Relaxed structures from a DFT study of the etch step *RuO + *F → RuOF(g) (the Ru is an adatom, and takes F from the terrace) on Ru(0001) with 8.9 F per nm² on its terrace

They can include metastable forms and reference structures, such as a clean host or a free molecule. Learned potentials proposed many of the starting structures, and made any amorphous part.

A slab (F9ORu65), relaxed in r2SCAN+rVV10 with the first 32 atoms held:
75
Lattice="10.788 0 0 -5.394 9.3427 0 0 0 22.5" pbc="T T F"
Ru 0 1.557 6
Ru 2.697 1.557 6
Ru 5.394 1.557 6
Ru 8.091 1.557 6
Ru -1.348 3.893 6
Ru 1.349 3.893 6
Ru 4.046 3.893 6
Ru 6.743 3.893 6
Ru -2.697 6.229 6
Ru 0 6.229 6
Ru 2.697 6.229 6
Ru 5.394 6.229 6
Ru -4.045 8.564 6
Ru -1.348 8.564 6
Ru 1.349 8.564 6
Ru 4.046 8.564 6
Ru 1.349 0.779 8.126
Ru 4.045 0.779 8.126
Ru 6.743 0.779 8.126
Ru 9.44 0.779 8.126
Ru 0 3.114 8.126
Ru 2.697 3.114 8.126
Ru 5.394 3.114 8.126
Ru 8.091 3.114 8.126
Ru -1.348 5.45 8.126
Ru 1.349 5.45 8.126
Ru 4.046 5.45 8.126
Ru 6.743 5.45 8.126
Ru -2.697 7.786 8.126
Ru 0 7.786 8.126
Ru 2.697 7.786 8.126
Ru 5.394 7.786 8.126
Ru 2.702 1.561 10.248
Ru 5.391 1.558 10.245
Ru -1.359 3.888 10.248
Ru 1.349 3.895 10.248
Ru 6.746 3.895 10.246
Ru -1.35 8.559 10.241
Ru 0.001 1.56 10.271
Ru 8.099 1.563 10.267
Ru 4.046 3.896 10.27
Ru -2.707 6.238 10.269
Ru -0.009 6.239 10.25
Ru 2.705 6.228 10.275
Ru 5.395 6.233 10.275
Ru -4.041 8.558 10.269
Ru 1.348 8.559 10.262
Ru 4.047 8.564 10.255
Ru 1.365 0.798 12.317
Ru 4.044 0.771 12.31
Ru 6.726 0.799 12.306
Ru 9.443 0.783 12.316
Ru 2.581 3.041 12.341
Ru 5.468 3.037 12.323
Ru 0.037 3.111 12.306
Ru 8.036 3.137 12.345
Ru -1.297 5.421 12.28
Ru 6.784 5.433 12.327
Ru 1.333 5.464 12.269
Ru -2.655 7.796 12.318
Ru -0.011 7.795 12.3
Ru 2.699 7.778 12.315
Ru 5.389 7.783 12.314
Ru 4.05 5.521 12.379
F 9.425 2.291 13.86
F -0.199 4.803 13.941
F -4.039 7.065 13.87
F 1.359 7.106 13.884
F 4.045 8.59 13.874
F -1.39 8.733 13.927
F 7.412 4.316 14.015
Ru 4.026 3.629 14.089
F 1.312 0.703 14.223
F 6.762 0.745 14.212
O 4.061 5.441 14.324

A slab (F9ORu65), relaxed in r2SCAN+rVV10 with the first 32 atoms held:
75
Lattice="10.788 0 0 -5.394 9.3427 0 0 0 22.5" pbc="T T F"
Ru 0 1.557 6
Ru 2.697 1.557 6
Ru 5.394 1.557 6
Ru 8.091 1.557 6
Ru -1.348 3.893 6
Ru 1.349 3.893 6
Ru 4.046 3.893 6
Ru 6.743 3.893 6
Ru -2.697 6.229 6
Ru 0 6.229 6
Ru 2.697 6.229 6
Ru 5.394 6.229 6
Ru -4.045 8.564 6
Ru -1.348 8.564 6
Ru 1.349 8.564 6
Ru 4.046 8.564 6
Ru 1.349 0.779 8.126
Ru 4.045 0.779 8.126
Ru 6.743 0.779 8.126
Ru 9.44 0.779 8.126
Ru 0 3.114 8.126
Ru 2.697 3.114 8.126
Ru 5.394 3.114 8.126
Ru 8.091 3.114 8.126
Ru -1.348 5.45 8.126
Ru 1.349 5.45 8.126
Ru 4.046 5.45 8.126
Ru 6.743 5.45 8.126
Ru -2.697 7.786 8.126
Ru 0 7.786 8.126
Ru 2.697 7.786 8.126
Ru 5.394 7.786 8.126
Ru 5.398 1.553 10.239
Ru -1.352 3.896 10.248
Ru -0.009 6.242 10.247
Ru 2.694 6.219 10.228
Ru -0.006 1.563 10.264
Ru 2.697 1.573 10.287
Ru 8.077 1.565 10.26
Ru 1.36 3.889 10.256
Ru 4.05 3.897 10.292
Ru 6.749 3.9 10.258
Ru -2.689 6.249 10.252
Ru 5.389 6.224 10.273
Ru -4.038 8.567 10.261
Ru -1.346 8.56 10.272
Ru 1.321 8.581 10.276
Ru 4.041 8.582 10.256
Ru 1.327 0.794 12.304
Ru 4.055 0.77 12.281
Ru 6.715 0.816 12.345
Ru 9.448 0.775 12.318
Ru 0.015 3.131 12.301
Ru 5.49 3.072 12.341
Ru 8.074 3.146 12.322
Ru -1.379 5.447 12.27
Ru 1.304 5.485 12.268
Ru 6.735 5.474 12.299
Ru 2.715 7.745 12.256
Ru 5.378 7.802 12.268
Ru 2.603 3.081 12.373
Ru 4.011 5.608 12.378
Ru 0.013 7.72 12.371
Ru -2.715 7.79 12.35
F 2.769 0.025 13.889
F 10.722 0.083 13.899
F 8.098 1.486 13.889
F -2.419 4.611 13.925
F -3.971 6.909 13.924
F 0.158 9.271 13.918
F 0.682 6.448 14.002
F 3.576 6.92 14.016
Ru 4.283 3.91 14.098
F -0.103 3.122 14.192
O 2.716 3.02 14.323

A slab (F9ORu65), relaxed in r2SCAN+rVV10 with the first 32 atoms held:
75
Lattice="10.788 0 0 -5.394 9.3427 0 0 0 22.5" pbc="T T F"
Ru 0 1.557 6
Ru 2.697 1.557 6
Ru 5.394 1.557 6
Ru 8.091 1.557 6
Ru -1.348 3.893 6
Ru 1.349 3.893 6
Ru 4.046 3.893 6
Ru 6.743 3.893 6
Ru -2.697 6.229 6
Ru 0 6.229 6
Ru 2.697 6.229 6
Ru 5.394 6.229 6
Ru -4.045 8.564 6
Ru -1.348 8.564 6
Ru 1.349 8.564 6
Ru 4.046 8.564 6
Ru 1.349 0.779 8.126
Ru 4.045 0.779 8.126
Ru 6.743 0.779 8.126
Ru 9.44 0.779 8.126
Ru 0 3.114 8.126
Ru 2.697 3.114 8.126
Ru 5.394 3.114 8.126
Ru 8.091 3.114 8.126
Ru -1.348 5.45 8.126
Ru 1.349 5.45 8.126
Ru 4.046 5.45 8.126
Ru 6.743 5.45 8.126
Ru -2.697 7.786 8.126
Ru 0 7.786 8.126
Ru 2.697 7.786 8.126
Ru 5.394 7.786 8.126
Ru 2.701 1.557 10.245
Ru 5.385 1.558 10.245
Ru -1.351 8.553 10.247
Ru -0.004 1.558 10.269
Ru 8.089 1.558 10.267
Ru -1.351 3.898 10.251
Ru 1.347 3.891 10.25
Ru 4.042 3.892 10.263
Ru 6.739 3.892 10.251
Ru -2.693 6.23 10.27
Ru -0.011 6.228 10.266
Ru 2.7 6.23 10.271
Ru 5.386 6.23 10.271
Ru -4.043 8.556 10.268
Ru 1.342 8.556 10.266
Ru 4.044 8.562 10.253
Ru 1.362 0.801 12.311
Ru 4.041 0.775 12.313
Ru 6.722 0.8 12.311
Ru 9.435 0.792 12.318
Ru 2.601 3.036 12.338
Ru 5.487 3.037 12.338
Ru 0.046 3.101 12.316
Ru 8.038 3.098 12.312
Ru -1.35 5.411 12.346
Ru 1.333 5.449 12.277
Ru 6.748 5.451 12.28
Ru -2.672 7.794 12.323
Ru -0.024 7.789 12.31
Ru 2.692 7.774 12.317
Ru 5.395 7.772 12.314
Ru 4.043 5.52 12.371
F 9.451 2.262 13.878
F 0.036 4.706 13.91
F 8.062 4.71 13.908
F -4.058 7.117 13.887
F 1.355 7.123 13.886
F 4.038 8.587 13.861
F -1.385 8.729 13.923
Ru 4.041 3.638 14.092
F 1.311 0.723 14.217
F 6.767 0.711 14.217
O 4.038 5.447 14.325

A slab (F8Ru64), relaxed in r2SCAN+rVV10 with the first 32 atoms held:
72
Lattice="10.788 0 0 -5.394 9.3427 0 0 0 22.5" pbc="T T F"
Ru 0 1.557 6
Ru 2.697 1.557 6
Ru 5.394 1.557 6
Ru 8.091 1.557 6
Ru -1.348 3.893 6
Ru 1.349 3.893 6
Ru 4.046 3.893 6
Ru 6.743 3.893 6
Ru -2.697 6.229 6
Ru 0 6.229 6
Ru 2.697 6.229 6
Ru 5.394 6.229 6
Ru -4.045 8.564 6
Ru -1.348 8.564 6
Ru 1.349 8.564 6
Ru 4.046 8.564 6
Ru 1.349 0.779 8.126
Ru 4.045 0.779 8.126
Ru 6.743 0.779 8.126
Ru 9.44 0.779 8.126
Ru 0 3.114 8.126
Ru 2.697 3.114 8.126
Ru 5.394 3.114 8.126
Ru 8.091 3.114 8.126
Ru -1.348 5.45 8.126
Ru 1.349 5.45 8.126
Ru 4.046 5.45 8.126
Ru 6.743 5.45 8.126
Ru -2.697 7.786 8.126
Ru 0 7.786 8.126
Ru 2.697 7.786 8.126
Ru 5.394 7.786 8.126
Ru -1.351 3.906 10.238
Ru -2.698 6.23 10.25
Ru -0.007 6.228 10.248
Ru -0.003 1.559 10.253
Ru 2.698 1.566 10.257
Ru 5.386 1.566 10.257
Ru 8.086 1.558 10.252
Ru 1.351 3.893 10.268
Ru 4.042 3.889 10.263
Ru 6.734 3.893 10.268
Ru 2.693 6.229 10.254
Ru 5.391 6.228 10.253
Ru -4.049 8.559 10.268
Ru -1.353 8.573 10.257
Ru 1.348 8.559 10.269
Ru 4.042 8.567 10.298
Ru 1.36 0.807 12.303
Ru 4.043 0.814 12.3
Ru 6.725 0.808 12.303
Ru 9.436 0.86 12.319
Ru -0.029 3.11 12.274
Ru 2.719 3.133 12.291
Ru 5.365 3.134 12.291
Ru 8.113 3.109 12.273
Ru -1.351 5.442 12.298
Ru 4.042 5.389 12.295
Ru 1.369 5.48 12.286
Ru 6.71 5.481 12.288
Ru 2.672 7.739 12.327
Ru 5.411 7.74 12.321
Ru -2.7 7.781 12.312
Ru -0.006 7.781 12.305
F 4.037 8.588 13.817
F -1.345 2.412 13.903
F 1.366 6.899 13.915
F 6.736 6.901 13.914
F -1.358 8.681 13.871
F 1.321 0.792 14.206
F 6.768 0.793 14.206
F -1.351 5.452 14.199

A slab (F9ORu65), relaxed in r2SCAN+rVV10 with the first 32 atoms held:
75
Lattice="10.788 0 0 -5.394 9.3427 0 0 0 22.5" pbc="T T F"
Ru 0 1.557 6
Ru 2.697 1.557 6
Ru 5.394 1.557 6
Ru 8.091 1.557 6
Ru -1.348 3.893 6
Ru 1.349 3.893 6
Ru 4.046 3.893 6
Ru 6.743 3.893 6
Ru -2.697 6.229 6
Ru 0 6.229 6
Ru 2.697 6.229 6
Ru 5.394 6.229 6
Ru -4.045 8.564 6
Ru -1.348 8.564 6
Ru 1.349 8.564 6
Ru 4.046 8.564 6
Ru 1.349 0.779 8.126
Ru 4.045 0.779 8.126
Ru 6.743 0.779 8.126
Ru 9.44 0.779 8.126
Ru 0 3.114 8.126
Ru 2.697 3.114 8.126
Ru 5.394 3.114 8.126
Ru 8.091 3.114 8.126
Ru -1.348 5.45 8.126
Ru 1.349 5.45 8.126
Ru 4.046 5.45 8.126
Ru 6.743 5.45 8.126
Ru -2.697 7.786 8.126
Ru 0 7.786 8.126
Ru 2.697 7.786 8.126
Ru 5.394 7.786 8.126
Ru 0.013 1.558 10.245
Ru 8.086 1.554 10.248
Ru -2.679 6.226 10.239
Ru 5.402 6.23 10.227
Ru -4.046 8.581 10.233
Ru -1.333 8.562 10.248
Ru 2.708 1.556 10.251
Ru 5.392 1.572 10.259
Ru -1.34 3.913 10.25
Ru 1.366 3.89 10.26
Ru 4.044 3.897 10.275
Ru 6.72 3.89 10.289
Ru 0.01 6.239 10.267
Ru 2.684 6.228 10.255
Ru 1.354 8.558 10.28
Ru 4.044 8.56 10.287
Ru 4.061 0.726 12.282
Ru 1.355 0.786 12.299
Ru 9.457 0.798 12.283
Ru 6.732 0.854 12.331
Ru -0.041 3.102 12.266
Ru 8.134 3.129 12.272
Ru -1.353 5.458 12.298
Ru 6.761 5.486 12.279
Ru 4.068 5.588 12.337
Ru -2.729 7.769 12.254
Ru 2.755 7.76 12.341
Ru 5.444 7.754 12.284
Ru 2.67 3.065 12.352
Ru 5.457 3.07 12.394
Ru 1.38 5.405 12.387
Ru -0.021 7.816 12.366
F -1.273 2.504 13.905
O 2.112 4.112 13.931
F 1.256 6.939 13.903
F -4.023 7.045 13.9
F 2.698 9.295 13.863
F 6.339 2.136 14.018
F -0.838 8.992 13.991
F 1.291 0.712 14.204
Ru 3.991 4.275 14.196
F -1.402 5.468 14.198
F 5.186 4.47 15.578

A slab (F9ORu65), relaxed in r2SCAN+rVV10 with the first 32 atoms held:
75
Lattice="10.788 0 0 -5.394 9.3427 0 0 0 22.5" pbc="T T F"
Ru 0 1.557 6
Ru 2.697 1.557 6
Ru 5.394 1.557 6
Ru 8.091 1.557 6
Ru -1.348 3.893 6
Ru 1.349 3.893 6
Ru 4.046 3.893 6
Ru 6.743 3.893 6
Ru -2.697 6.229 6
Ru 0 6.229 6
Ru 2.697 6.229 6
Ru 5.394 6.229 6
Ru -4.045 8.564 6
Ru -1.348 8.564 6
Ru 1.349 8.564 6
Ru 4.046 8.564 6
Ru 1.349 0.779 8.126
Ru 4.045 0.779 8.126
Ru 6.743 0.779 8.126
Ru 9.44 0.779 8.126
Ru 0 3.114 8.126
Ru 2.697 3.114 8.126
Ru 5.394 3.114 8.126
Ru 8.091 3.114 8.126
Ru -1.348 5.45 8.126
Ru 1.349 5.45 8.126
Ru 4.046 5.45 8.126
Ru 6.743 5.45 8.126
Ru -2.697 7.786 8.126
Ru 0 7.786 8.126
Ru 2.697 7.786 8.126
Ru 5.394 7.786 8.126
Ru 1.339 3.895 10.247
Ru 4.049 3.894 10.234
Ru -0.008 6.234 10.243
Ru 2.703 6.236 10.246
Ru -1.355 8.583 10.243
Ru 1.329 8.58 10.244
Ru 4.026 8.557 10.244
Ru 2.715 1.547 10.259
Ru -0.007 1.574 10.255
Ru 5.392 1.553 10.251
Ru 8.083 1.564 10.262
Ru -1.364 3.9 10.3
Ru 6.741 3.904 10.278
Ru -2.705 6.226 10.273
Ru 5.384 6.223 10.267
Ru -4.046 8.562 10.258
Ru 9.473 0.715 12.284
Ru 1.34 0.788 12.256
Ru 6.809 0.776 12.3
Ru 0.066 3.105 12.326
Ru 2.64 3.129 12.262
Ru 5.329 3.14 12.279
Ru 1.333 5.455 12.307
Ru 6.72 5.461 12.335
Ru -1.324 5.56 12.336
Ru -2.689 7.817 12.268
Ru -0.031 7.774 12.274
Ru 5.367 7.817 12.3
Ru 2.681 7.872 12.345
Ru 4.068 0.818 12.402
Ru 8.019 3.039 12.375
Ru 4.113 5.418 12.356
F -1.373 3.923 13.777
F -2.594 9.27 13.895
F 5.19 9.305 13.936
F 7.342 1.878 14.008
F 4.589 2.121 13.974
F 1.425 2.676 13.951
F -0.979 6.941 13.958
O 1.486 5.529 14.238
F 6.918 5.491 14.231
Ru 3.039 6.435 14.23
F 4.111 7.057 15.581

A slab (F9ORu65), relaxed in r2SCAN+rVV10 with the first 32 atoms held:
75
Lattice="10.788 0 0 -5.394 9.3427 0 0 0 22.5" pbc="T T F"
Ru 0 1.557 6
Ru 2.697 1.557 6
Ru 5.394 1.557 6
Ru 8.091 1.557 6
Ru -1.348 3.893 6
Ru 1.349 3.893 6
Ru 4.046 3.893 6
Ru 6.743 3.893 6
Ru -2.697 6.229 6
Ru 0 6.229 6
Ru 2.697 6.229 6
Ru 5.394 6.229 6
Ru -4.045 8.564 6
Ru -1.348 8.564 6
Ru 1.349 8.564 6
Ru 4.046 8.564 6
Ru 1.349 0.779 8.126
Ru 4.045 0.779 8.126
Ru 6.743 0.779 8.126
Ru 9.44 0.779 8.126
Ru 0 3.114 8.126
Ru 2.697 3.114 8.126
Ru 5.394 3.114 8.126
Ru 8.091 3.114 8.126
Ru -1.348 5.45 8.126
Ru 1.349 5.45 8.126
Ru 4.046 5.45 8.126
Ru 6.743 5.45 8.126
Ru -2.697 7.786 8.126
Ru 0 7.786 8.126
Ru 2.697 7.786 8.126
Ru 5.394 7.786 8.126
Ru 4.049 3.886 10.218
Ru -0.001 6.219 10.246
Ru -4.039 8.56 10.233
Ru -1.352 8.557 10.232
Ru 1.352 8.583 10.221
Ru 0.003 1.558 10.253
Ru 2.693 1.56 10.251
Ru 5.411 1.572 10.284
Ru 8.078 1.564 10.301
Ru -1.351 3.904 10.251
Ru 1.344 3.895 10.259
Ru 6.734 3.894 10.304
Ru -2.706 6.217 10.265
Ru 2.694 6.227 10.259
Ru 5.393 6.217 10.267
Ru 4.031 8.569 10.263
Ru 3.999 0.732 12.261
Ru 1.337 0.759 12.271
Ru 9.465 0.758 12.305
Ru -0.037 3.115 12.281
Ru 2.723 3.105 12.27
Ru 8.169 3.141 12.341
Ru 1.313 5.418 12.339
Ru 4.115 5.424 12.334
Ru -1.335 5.48 12.311
Ru 6.732 5.476 12.341
Ru -2.682 7.82 12.276
Ru 0.03 7.816 12.252
Ru 5.406 7.826 12.292
Ru 2.707 7.867 12.34
Ru 6.747 0.656 12.391
Ru 5.271 3.183 12.377
F 6.692 2.336 13.783
F -1.213 2.589 13.942
F -2.428 9.123 13.931
F -5.318 9.286 13.914
F 3.825 2.933 14.018
F 0.486 8.848 14.013
F 6.678 5.416 14.238
F -1.309 5.538 14.202
Ru 3.066 6.447 14.22
O 1.529 5.523 14.272
F 4.156 7.11 15.531
